Relaxed structures from a DFT study of interstitial C at the coincidence interface of C54 TiSi2(001) with Ta-terminated WC-type TaN(0001)

They can include metastable forms and reference structures, such as a clean host or a free molecule. Learned potentials proposed many of the starting structures, and made any amorphous part.

A periodic cell (CN57Si84Ta76Ti42), relaxed in r2SCAN with the first 59 atoms held:
260
Lattice="11.873 4.1324 0 2.3153 12.3972 0 0.4343 0.3208 24.1686" pbc="T T T"
Si 9.677 5.184 0.043
Si 1.862 6.778 0.019
Si 11.534 9.243 0.044
Si 6.886 9.517 0.03
Si 9.254 13.651 0
Si 4.654 2.365 0.056
Si 4.646 5.151 0.074
Si 6.914 6.719 0.055
Si 11.966 6.687 0.053
Ti 7.105 4.066 0.214
Ti 4.449 7.797 0.209
Si 2.211 9.549 0.192
Ti 6.93 12.13 0.25
Si 11.642 14.684 0.176
Ti 2.358 3.856 0.275
Ti 9.185 8.05 0.252
Ti 11.47 12.011 0.262
Ti 2.332 12.211 0.251
Si 2.337 1.17 0.476
Si 9.191 10.695 0.472
N 4.454 2.196 20.539
N 1.575 2.393 20.547
N 8.96 4.377 20.502
N 6.085 4.59 20.497
N 3.201 4.788 20.518
N 10.556 6.762 20.51
N 7.686 6.989 20.485
N 4.837 7.207 20.481
N 1.982 7.398 20.511
N 12.201 9.172 20.499
N 9.325 9.377 20.541
N 6.466 9.595 20.469
N 3.54 9.807 20.475
N 8.063 11.978 20.526
N 5.159 12.203 20.525
N 12.563 14.166 20.527
N 9.671 14.342 20.477
N 14.159 16.542 20.509
N 10.945 11.767 20.552
Ta 7.452 3.585 21.884
Ta 4.952 8.907 21.865
Ta 6.556 11.261 21.943
Ta 8.157 13.649 21.947
Ta 4.6 3.892 22.011
Ta 1.677 4.059 21.974
Ta 11.893 5.793 21.985
Ta 8.993 6.063 21.969
Ta 6.201 6.26 21.992
Ta 3.402 6.442 21.974
Ta 10.73 8.451 21.969
Ta 7.803 8.623 21.984
Ta 2.095 9.028 22.011
Ta 12.369 10.837 21.98
Ta 3.634 11.432 21.972
Ta 11.091 13.462 21.982
Ta 12.641 15.888 22.016
Ta 2.965 1.464 22.104
Ta 9.436 11.041 22.095
Si 5.025 10.939 24.163
Ti 3.355 5.91 2.215
Ti 8.178 5.916 2.208
Si 8.245 3.174 2.303
Si 0.969 4.542 2.293
Si 5.744 4.508 2.287
Si 10.534 4.497 2.311
Si 5.79 7.312 2.282
Si 10.561 7.292 2.267
Si 3.288 8.649 2.293
Ti 5.719 10.042 2.284
Si 12.852 11.464 2.32
Ti 8.126 14.187 2.309
Ti 1.021 1.813 2.397
Si 3.481 3.144 2.383
Si 8.052 8.688 2.361
Ti 10.506 10.019 2.39
Si 3.419 11.447 2.376
Si 8.093 11.463 2.423
Si 5.757 12.779 2.427
Si 10.429 12.787 2.404
Ti 12.861 14.182 2.37
Si 8.124 4.533 4.436
Ti 5.774 5.901 4.437
Ti 10.54 5.911 4.439
Si 3.422 7.276 4.421
Si 8.191 7.278 4.421
Si 5.706 8.626 4.417
Ti 3.359 10.02 4.448
Si 1.008 0.385 4.484
Ti 3.417 1.79 4.525
Si 1.066 3.206 4.502
Si 5.839 3.19 4.473
Si 3.359 4.536 4.452
Si 10.474 8.616 4.485
Ti 8.113 10.034 4.493
Ti 12.88 10.039 4.461
Si 5.761 11.4 4.478
Si 10.512 11.43 4.493
Si 8.079 12.817 4.508
Si 12.833 12.785 4.475
Ti 10.484 14.206 4.482
Si 12.882 15.572 4.479
Ti 6.932 7.945 6.542
Si 4.574 9.304 6.533
Si 2.161 2.471 6.644
Si 6.93 2.464 6.639
Ti 4.581 3.826 6.615
Ti 9.353 3.832 6.619
Si 2.229 5.201 6.626
Si 6.996 5.201 6.606
Si 11.752 5.258 6.592
Si 4.523 6.535 6.572
Si 9.284 6.536 6.566
Ti 2.183 7.928 6.573
Ti 11.685 7.965 6.63
Si 9.343 9.352 6.59
Si 2.154 10.698 6.573
Si 6.909 10.74 6.589
Si 11.657 10.698 6.588
Ti 4.556 12.104 6.577
Ti 9.306 12.124 6.611
Si 6.97 13.512 6.641
Si 11.701 13.486 6.584
Si 6.925 9.366 8.638
Si 4.588 10.636 8.608
Si 2.31 1.082 8.697
Si 2.104 6.553 8.746
Si 6.88 6.587 8.681
Ti 4.565 7.929 8.691
Ti 9.334 7.929 8.677
Si 2.267 9.321 8.659
Si 9.234 10.696 8.688
Ti 11.666 12.091 8.691
Ti 14.041 16.24 8.678
Si 4.579 2.44 8.796
Si 4.634 5.232 8.757
Si 9.394 5.195 8.796
Si 11.675 6.592 8.803
Si 11.67 9.379 8.761
Ti 6.951 12.106 8.771
Si 9.387 13.5 8.768
Si 11.697 14.802 8.764
Ti 2.182 3.831 8.854
Ti 7.012 3.832 8.857
Si 8.032 8.621 10.598
Si 3.546 11.485 10.569
Ti 1.182 1.7 10.816
Ti 3.265 5.652 10.841
Ti 8.017 5.96 10.808
Ti 10.295 9.93 10.824
Ti 5.686 10.024 10.829
Ti 13.127 14.263 10.819
Si 3.377 8.269 10.912
Si 12.863 11.592 10.887
Si 10.426 12.592 10.902
Ti 8.251 14.365 10.87
Si 3.452 3.034 11.005
Si 8.518 3.052 11.03
Si 5.743 4.623 11.011
Si 10.748 4.62 11.015
Si 10.35 7.174 11.033
Si 5.797 7.457 11.005
Si 5.763 12.65 11.032
Si 12.542 8.799 11.07
Si 8.061 11.508 11.066
C 3.499 9.956 11.728
Ta 7.819 8.662 13.144
Ta 4.581 3.873 13.245
Ta 6.184 6.236 13.248
Ta 12.336 10.774 13.249
Ta 3.659 11.534 13.201
Ta 11.024 13.497 13.22
Ta 3 1.515 13.251
Ta 7.38 3.676 13.26
Ta 1.782 4.054 13.28
Ta 11.937 5.832 13.281
Ta 9.11 6.072 13.273
Ta 3.323 6.527 13.339
Ta 10.746 8.452 13.268
Ta 4.916 8.893 13.266
Ta 2.025 9.069 13.271
Ta 9.474 11.08 13.266
Ta 6.565 11.276 13.301
Ta 12.567 15.813 13.26
Ta 8.161 13.605 13.379
N 1.588 2.407 14.74
N 8.938 4.381 14.73
N 6.067 4.601 14.746
N 7.705 6.995 14.691
N 4.841 7.216 14.746
N 12.235 9.141 14.741
N 9.327 9.385 14.692
N 6.435 9.593 14.701
N 3.54 9.833 14.719
N 10.945 11.779 14.722
N 5.161 12.217 14.721
N 12.546 14.155 14.727
N 9.662 14.388 14.743
N 14.143 16.555 14.71
N 4.472 2.206 14.759
N 3.217 4.824 14.755
N 10.579 6.789 14.751
N 1.92 7.421 14.757
N 8.057 11.956 14.774
Ta 7.823 8.655 16.14
Ta 2.967 1.473 16.181
Ta 7.465 3.651 16.168
Ta 4.582 3.868 16.182
Ta 1.71 4.079 16.182
Ta 11.958 5.825 16.173
Ta 9.079 6.049 16.164
Ta 6.205 6.269 16.162
Ta 3.324 6.482 16.183
Ta 10.702 8.436 16.171
Ta 4.938 8.877 16.157
Ta 2.053 9.091 16.171
Ta 12.316 10.827 16.175
Ta 9.438 11.038 16.177
Ta 6.55 11.26 16.174
Ta 3.664 11.487 16.155
Ta 11.049 13.433 16.168
Ta 8.166 13.65 16.194
Ta 12.655 15.832 16.165
N 4.463 2.195 17.637
N 1.587 2.411 17.636
N 8.965 4.374 17.614
N 6.084 4.592 17.618
N 3.205 4.806 17.631
N 10.58 6.768 17.622
N 7.703 6.99 17.61
N 4.825 7.205 17.613
N 1.942 7.419 17.626
N 12.201 9.158 17.627
N 9.32 9.378 17.619
N 6.443 9.595 17.606
N 3.553 9.818 17.608
N 10.936 11.766 17.627
N 8.056 11.979 17.63
N 5.165 12.207 17.625
N 12.548 14.161 17.621
N 9.669 14.373 17.624
N 14.157 16.553 17.618
Ta 4.941 8.87 19.045
Ta 2.963 1.469 19.101
Ta 7.466 3.642 19.058
Ta 4.583 3.858 19.082
Ta 1.703 4.077 19.084
Ta 11.955 5.821 19.08
Ta 9.08 6.041 19.066
Ta 6.201 6.257 19.059
Ta 3.327 6.468 19.073
Ta 10.698 8.435 19.076
Ta 7.825 8.657 19.058
Ta 2.058 9.085 19.072
Ta 12.321 10.823 19.079
Ta 9.443 11.04 19.096
Ta 6.555 11.262 19.068
Ta 3.668 11.48 19.065
Ta 11.054 13.427 19.076
Ta 8.167 13.645 19.078
Ta 12.661 15.824 19.074

A periodic cell (CN57Si84Ta76Ti42), relaxed in r2SCAN with the first 59 atoms held:
260
Lattice="11.873 4.1324 0 2.3153 12.3972 0 0.4343 0.3208 24.1686" pbc="T T T"
Si 9.677 5.184 0.043
Si 1.862 6.778 0.019
Si 11.534 9.243 0.044
Si 6.886 9.517 0.03
Si 9.254 13.651 0
Si 4.654 2.365 0.056
Si 4.646 5.151 0.074
Si 6.914 6.719 0.055
Si 11.966 6.687 0.053
Ti 7.105 4.066 0.214
Ti 4.449 7.797 0.209
Si 2.211 9.549 0.192
Ti 6.93 12.13 0.25
Si 11.642 14.684 0.176
Ti 2.358 3.856 0.275
Ti 9.185 8.05 0.252
Ti 11.47 12.011 0.262
Ti 2.332 12.211 0.251
Si 2.337 1.17 0.476
Si 9.191 10.695 0.472
N 4.454 2.196 20.539
N 1.575 2.393 20.547
N 8.96 4.377 20.502
N 6.085 4.59 20.497
N 3.201 4.788 20.518
N 10.556 6.762 20.51
N 7.686 6.989 20.485
N 4.837 7.207 20.481
N 1.982 7.398 20.511
N 12.201 9.172 20.499
N 9.325 9.377 20.541
N 6.466 9.595 20.469
N 3.54 9.807 20.475
N 8.063 11.978 20.526
N 5.159 12.203 20.525
N 12.563 14.166 20.527
N 9.671 14.342 20.477
N 14.159 16.542 20.509
N 10.945 11.767 20.552
Ta 7.452 3.585 21.884
Ta 4.952 8.907 21.865
Ta 6.556 11.261 21.943
Ta 8.157 13.649 21.947
Ta 4.6 3.892 22.011
Ta 1.677 4.059 21.974
Ta 11.893 5.793 21.985
Ta 8.993 6.063 21.969
Ta 6.201 6.26 21.992
Ta 3.402 6.442 21.974
Ta 10.73 8.451 21.969
Ta 7.803 8.623 21.984
Ta 2.095 9.028 22.011
Ta 12.369 10.837 21.98
Ta 3.634 11.432 21.972
Ta 11.091 13.462 21.982
Ta 12.641 15.888 22.016
Ta 2.965 1.464 22.104
Ta 9.436 11.041 22.095
Si 5.025 10.939 24.163
Ti 3.352 5.941 2.212
Ti 8.175 5.945 2.207
Si 8.238 3.2 2.302
Si 5.742 4.542 2.28
Si 10.534 4.524 2.306
Si 0.966 4.572 2.291
Si 5.786 7.346 2.286
Si 10.556 7.32 2.268
Si 3.285 8.678 2.296
Ti 5.712 10.07 2.281
Si 12.851 11.492 2.324
Ti 8.12 14.216 2.305
Ti 1.019 1.842 2.394
Si 3.476 3.178 2.385
Si 8.043 8.72 2.353
Ti 10.504 10.047 2.394
Si 3.411 11.472 2.384
Si 8.091 11.487 2.419
Si 5.756 12.804 2.425
Si 10.421 12.815 2.393
Ti 12.856 14.207 2.369
Si 3.308 4.58 4.446
Si 8.085 4.575 4.423
Ti 5.727 5.943 4.434
Ti 10.503 5.947 4.43
Si 3.38 7.317 4.428
Si 8.152 7.321 4.415
Si 5.662 8.669 4.422
Si 0.97 0.423 4.48
Ti 3.373 1.827 4.514
Si 1.03 3.245 4.502
Si 5.79 3.23 4.456
Si 10.444 8.65 4.486
Ti 3.324 10.056 4.463
Ti 8.079 10.071 4.491
Ti 12.841 10.08 4.469
Si 5.724 11.434 4.474
Si 10.481 11.469 4.492
Si 12.802 12.823 4.478
Si 8.044 12.856 4.495
Ti 10.45 14.241 4.473
Si 12.848 15.606 4.476
Ti 6.906 8.017 6.537
Si 2.127 2.526 6.639
Si 6.897 2.534 6.596
Ti 4.543 3.909 6.595
Ti 9.306 3.895 6.596
Si 2.197 5.283 6.638
Si 6.954 5.285 6.584
Si 11.715 5.316 6.582
Si 4.478 6.619 6.585
Si 9.252 6.605 6.556
Ti 2.148 8.002 6.586
Ti 11.658 8.029 6.638
Si 4.553 9.373 6.56
Si 9.316 9.41 6.582
Si 6.867 10.79 6.583
Si 11.618 10.775 6.608
Ti 4.521 12.161 6.571
Ti 9.261 12.174 6.595
Si 11.66 13.539 6.592
Si 6.924 13.563 6.617
Si 13.984 14.899 6.574
Si 6.876 9.417 8.639
Si 4.543 10.735 8.637
Si 2.226 1.113 8.7
Si 4.448 2.517 8.718
Si 9.327 5.292 8.747
Si 6.821 6.668 8.679
Ti 9.293 7.997 8.67
Si 2.179 9.424 8.678
Si 9.197 10.749 8.685
Ti 11.601 12.191 8.744
Si 9.289 13.588 8.691
Si 11.598 14.876 8.739
Ti 13.965 16.313 8.68
Ti 2.116 3.907 8.849
Ti 6.906 3.93 8.765
Si 4.548 5.308 8.758
Si 11.613 6.64 8.804
Si 2.047 6.664 8.777
Ti 4.491 8.015 8.764
Si 11.637 9.46 8.765
Ti 6.895 12.166 8.764
Si 7.991 8.667 10.594
Si 3.439 11.509 10.589
Ti 1.139 1.808 10.817
Ti 7.965 5.993 10.806
Ti 10.287 10.008 10.834
Ti 5.72 10.076 10.816
Ti 8.06 14.401 10.767
Ti 13.005 14.368 10.805
Si 8.426 3.314 10.884
Ti 3.228 5.814 10.856
Si 12.808 11.713 10.931
Si 10.272 12.666 10.895
Si 3.356 3.194 11.004
Si 5.695 4.664 10.968
Si 10.278 7.238 11.019
Si 5.648 7.453 11.024
Si 3.385 8.672 11.035
Si 5.715 12.687 11.009
Si 10.755 4.685 11.058
Si 12.535 8.831 11.054
Si 8.004 11.521 11.072
C 9.769 14.241 11.873
Ta 7.823 8.645 13.147
Ta 3.675 11.471 13.136
Ta 3.011 1.506 13.225
Ta 4.601 3.865 13.234
Ta 6.196 6.226 13.238
Ta 12.389 10.716 13.243
Ta 7.428 3.617 13.25
Ta 1.788 4.038 13.274
Ta 11.948 5.798 13.292
Ta 9.122 6.057 13.262
Ta 10.759 8.428 13.272
Ta 4.94 8.866 13.287
Ta 2.039 9.021 13.258
Ta 9.478 11.035 13.293
Ta 6.544 11.261 13.297
Ta 11.105 13.389 13.32
Ta 8.203 13.584 13.334
Ta 12.617 15.788 13.269
Ta 3.357 6.494 13.389
N 4.497 2.18 14.735
N 1.6 2.39 14.735
N 8.955 4.363 14.726
N 6.093 4.58 14.731
N 7.718 6.978 14.689
N 9.337 9.358 14.704
N 6.455 9.582 14.708
N 3.554 9.807 14.71
N 10.965 11.733 14.75
N 5.165 12.204 14.704
N 9.697 14.348 14.747
N 14.162 16.524 14.702
N 3.236 4.795 14.758
N 10.591 6.77 14.75
N 4.869 7.196 14.761
N 1.941 7.397 14.77
N 12.247 9.117 14.75
N 8.07 11.948 14.767
N 12.571 14.139 14.758
Ta 7.834 8.639 16.144
Ta 3.676 11.469 16.144
Ta 2.981 1.456 16.169
Ta 7.479 3.633 16.165
Ta 4.603 3.845 16.174
Ta 1.724 4.058 16.183
Ta 11.971 5.807 16.172
Ta 9.09 6.031 16.161
Ta 6.222 6.25 16.162
Ta 3.341 6.461 16.193
Ta 10.712 8.417 16.176
Ta 4.953 8.863 16.162
Ta 2.07 9.073 16.177
Ta 12.331 10.804 16.185
Ta 9.448 11.021 16.184
Ta 6.562 11.248 16.17
Ta 11.065 13.412 16.193
Ta 8.179 13.632 16.189
Ta 12.669 15.816 16.168
N 4.473 2.183 17.632
N 1.597 2.397 17.633
N 8.974 4.363 17.614
N 6.094 4.578 17.616
N 3.217 4.789 17.631
N 10.588 6.754 17.622
N 7.712 6.978 17.611
N 4.837 7.192 17.616
N 1.953 7.406 17.632
N 12.21 9.142 17.63
N 9.328 9.365 17.623
N 6.451 9.585 17.608
N 3.562 9.809 17.608
N 10.945 11.749 17.637
N 8.064 11.969 17.63
N 5.172 12.197 17.618
N 12.561 14.15 17.629
N 9.677 14.362 17.625
N 14.168 16.541 17.616
Ta 4.946 8.865 19.046
Ta 2.969 1.463 19.097
Ta 7.471 3.636 19.057
Ta 4.588 3.851 19.08
Ta 1.709 4.069 19.084
Ta 11.96 5.815 19.079
Ta 9.085 6.034 19.065
Ta 6.206 6.25 19.059
Ta 3.333 6.461 19.076
Ta 10.703 8.428 19.078
Ta 7.829 8.65 19.06
Ta 2.064 9.079 19.075
Ta 12.326 10.816 19.083
Ta 9.446 11.034 19.099
Ta 6.559 11.257 19.067
Ta 3.673 11.475 19.063
Ta 11.059 13.42 19.081
Ta 8.172 13.639 19.076
Ta 12.666 15.818 19.075

A periodic cell (CN57Si84Ta76Ti42), relaxed in r2SCAN with the first 59 atoms held:
260
Lattice="11.873 4.1324 0 2.3153 12.3972 0 0.4343 0.3208 24.1686" pbc="T T T"
Si 9.677 5.184 0.043
Si 1.862 6.778 0.019
Si 11.534 9.243 0.044
Si 6.886 9.517 0.03
Si 9.254 13.651 0
Si 4.654 2.365 0.056
Si 4.646 5.151 0.074
Si 6.914 6.719 0.055
Si 11.966 6.687 0.053
Ti 7.105 4.066 0.214
Ti 4.449 7.797 0.209
Si 2.211 9.549 0.192
Ti 6.93 12.13 0.25
Si 11.642 14.684 0.176
Ti 2.358 3.856 0.275
Ti 9.185 8.05 0.252
Ti 11.47 12.011 0.262
Ti 2.332 12.211 0.251
Si 2.337 1.17 0.476
Si 9.191 10.695 0.472
N 4.454 2.196 20.539
N 1.575 2.393 20.547
N 8.96 4.377 20.502
N 6.085 4.59 20.497
N 3.201 4.788 20.518
N 10.556 6.762 20.51
N 7.686 6.989 20.485
N 4.837 7.207 20.481
N 1.982 7.398 20.511
N 12.201 9.172 20.499
N 9.325 9.377 20.541
N 6.466 9.595 20.469
N 3.54 9.807 20.475
N 8.063 11.978 20.526
N 5.159 12.203 20.525
N 12.563 14.166 20.527
N 9.671 14.342 20.477
N 14.159 16.542 20.509
N 10.945 11.767 20.552
Ta 7.452 3.585 21.884
Ta 4.952 8.907 21.865
Ta 6.556 11.261 21.943
Ta 8.157 13.649 21.947
Ta 4.6 3.892 22.011
Ta 1.677 4.059 21.974
Ta 11.893 5.793 21.985
Ta 8.993 6.063 21.969
Ta 6.201 6.26 21.992
Ta 3.402 6.442 21.974
Ta 10.73 8.451 21.969
Ta 7.803 8.623 21.984
Ta 2.095 9.028 22.011
Ta 12.369 10.837 21.98
Ta 3.634 11.432 21.972
Ta 11.091 13.462 21.982
Ta 12.641 15.888 22.016
Ta 2.965 1.464 22.104
Ta 9.436 11.041 22.095
Si 5.025 10.939 24.163
Ti 3.345 5.902 2.208
Ti 8.168 5.907 2.208
Si 8.235 3.167 2.304
Si 0.961 4.53 2.286
Si 5.735 4.499 2.285
Si 10.525 4.487 2.308
Si 5.78 7.304 2.284
Si 10.551 7.282 2.263
Si 3.28 8.643 2.292
Ti 5.708 10.03 2.283
Si 12.843 11.456 2.313
Ti 8.115 14.178 2.312
Ti 1.012 1.8 2.392
Si 3.47 3.13 2.379
Si 8.041 8.679 2.358
Ti 10.498 10.01 2.387
Si 3.407 11.432 2.381
Si 8.083 11.451 2.422
Si 5.746 12.762 2.423
Si 10.421 12.781 2.398
Ti 12.851 14.176 2.364
Si 3.351 4.521 4.437
Si 8.099 4.524 4.433
Ti 5.753 5.891 4.439
Ti 10.52 5.899 4.43
Si 3.405 7.26 4.409
Si 8.167 7.269 4.418
Si 5.681 8.617 4.425
Ti 12.86 10.028 4.446
Ti 3.4 1.771 4.514
Si 1.051 3.189 4.489
Si 5.817 3.179 4.477
Si 10.451 8.605 4.475
Ti 3.339 10.005 4.458
Ti 8.091 10.023 4.493
Si 5.743 11.387 4.478
Si 10.484 11.42 4.485
Si 3.307 12.769 4.477
Si 8.056 12.802 4.51
Si 12.806 12.779 4.453
Ti 10.456 14.197 4.479
Si 12.86 15.563 4.478
Ti 2.162 7.927 6.529
Ti 6.91 7.933 6.544
Si 2.138 2.426 6.625
Ti 4.548 3.811 6.613
Ti 9.318 3.813 6.612
Si 2.196 5.157 6.584
Si 6.967 5.189 6.614
Si 11.721 5.226 6.576
Si 4.495 6.532 6.582
Si 9.255 6.511 6.555
Ti 11.66 7.929 6.603
Si 4.57 9.308 6.561
Si 9.314 9.329 6.587
Si 2.119 10.683 6.574
Si 6.875 10.716 6.591
Si 11.639 10.679 6.559
Ti 4.524 12.077 6.576
Ti 9.283 12.106 6.612
Si 6.945 13.492 6.642
Si 11.685 13.478 6.565
Si 9.213 14.84 6.647
Si 2.163 6.534 8.616
Si 6.884 9.339 8.645
Ti 11.609 12.072 8.644
Si 2.264 1.043 8.699
Si 6.835 6.583 8.688
Ti 9.297 7.896 8.669
Si 2.187 9.296 8.666
Si 11.602 9.319 8.698
Si 4.525 10.652 8.66
Si 9.189 10.674 8.693
Ti 14.01 16.22 8.671
Si 4.527 2.424 8.792
Ti 2.144 3.793 8.808
Si 4.592 5.21 8.76
Si 9.363 5.169 8.792
Si 11.633 6.535 8.763
Ti 4.505 7.928 8.757
Ti 6.904 12.079 8.787
Si 9.336 13.472 8.789
Si 11.647 14.778 8.761
Ti 6.965 3.821 8.861
Si 12.689 11.072 10.548
Si 8.002 8.572 10.599
Si 3.373 11.376 10.626
Ti 1.147 1.718 10.801
Ti 3.193 5.778 10.818
Ti 7.983 5.924 10.81
Ti 10.293 9.886 10.802
Ti 5.755 10.034 10.827
Ti 12.919 14.014 10.833
Si 10.507 12.547 10.935
Ti 8.188 14.367 10.858
Si 3.399 3.096 10.994
Si 8.504 3.094 11.034
Si 5.689 4.631 11.005
Si 10.745 4.566 11.002
Si 10.315 7.132 11.034
Si 5.656 7.408 11.017
Si 3.455 8.618 11.046
Si 12.534 8.646 11.016
Si 5.739 12.652 11.033
Si 8.069 11.545 11.07
C 2.044 7.544 11.826
Ta 7.837 8.659 13.147
Ta 2.981 1.51 13.231
Ta 4.564 3.882 13.245
Ta 6.183 6.23 13.246
Ta 12.351 10.845 13.198
Ta 3.694 11.486 13.16
Ta 11.016 13.524 13.247
Ta 7.374 3.672 13.274
Ta 1.766 4.046 13.268
Ta 11.926 5.793 13.273
Ta 9.105 6.055 13.271
Ta 10.756 8.443 13.259
Ta 4.98 8.881 13.302
Ta 9.483 11.08 13.259
Ta 6.559 11.269 13.304
Ta 12.599 15.807 13.262
Ta 3.324 6.543 13.373
Ta 2.067 9.133 13.356
Ta 8.152 13.605 13.371
N 4.466 2.206 14.748
N 1.584 2.406 14.728
N 8.941 4.376 14.732
N 6.065 4.602 14.749
N 10.586 6.786 14.74
N 7.713 6.993 14.693
N 12.236 9.174 14.715
N 9.337 9.387 14.689
N 6.466 9.601 14.724
N 3.576 9.838 14.747
N 10.956 11.789 14.715
N 5.166 12.215 14.713
N 14.155 16.544 14.71
N 3.215 4.835 14.758
N 4.851 7.212 14.771
N 1.937 7.438 14.764
N 8.065 11.96 14.771
N 12.547 14.169 14.759
N 9.655 14.395 14.758
Ta 7.835 8.656 16.144
Ta 2.967 1.476 16.174
Ta 7.465 3.654 16.173
Ta 4.581 3.869 16.182
Ta 1.709 4.086 16.172
Ta 11.963 5.826 16.168
Ta 9.085 6.049 16.162
Ta 6.212 6.268 16.169
Ta 3.33 6.483 16.198
Ta 10.709 8.441 16.162
Ta 4.952 8.878 16.173
Ta 2.062 9.098 16.194
Ta 12.321 10.833 16.167
Ta 9.446 11.041 16.172
Ta 6.56 11.262 16.177
Ta 3.674 11.488 16.158
Ta 11.05 13.438 16.176
Ta 8.166 13.653 16.193
Ta 12.66 15.836 16.172
N 4.463 2.197 17.636
N 1.589 2.414 17.63
N 8.968 4.376 17.617
N 6.084 4.592 17.621
N 3.205 4.804 17.632
N 10.584 6.771 17.618
N 7.709 6.99 17.612
N 4.832 7.205 17.622
N 1.943 7.42 17.632
N 12.204 9.162 17.621
N 9.326 9.38 17.618
N 6.451 9.597 17.612
N 3.561 9.822 17.619
N 10.94 11.767 17.626
N 8.061 11.981 17.63
N 5.169 12.211 17.624
N 12.549 14.165 17.63
N 9.669 14.375 17.626
N 14.162 16.556 17.619
Ta 2.964 1.47 19.098
Ta 7.467 3.643 19.059
Ta 4.583 3.858 19.082
Ta 1.704 4.078 19.081
Ta 11.957 5.823 19.078
Ta 9.083 6.042 19.065
Ta 6.204 6.257 19.062
Ta 3.328 6.468 19.077
Ta 10.701 8.436 19.073
Ta 7.829 8.658 19.06
Ta 4.945 8.871 19.051
Ta 2.06 9.086 19.078
Ta 12.322 10.824 19.079
Ta 9.445 11.041 19.095
Ta 6.558 11.264 19.069
Ta 3.67 11.482 19.067
Ta 11.055 13.427 19.078
Ta 8.168 13.646 19.078
Ta 12.663 15.826 19.076
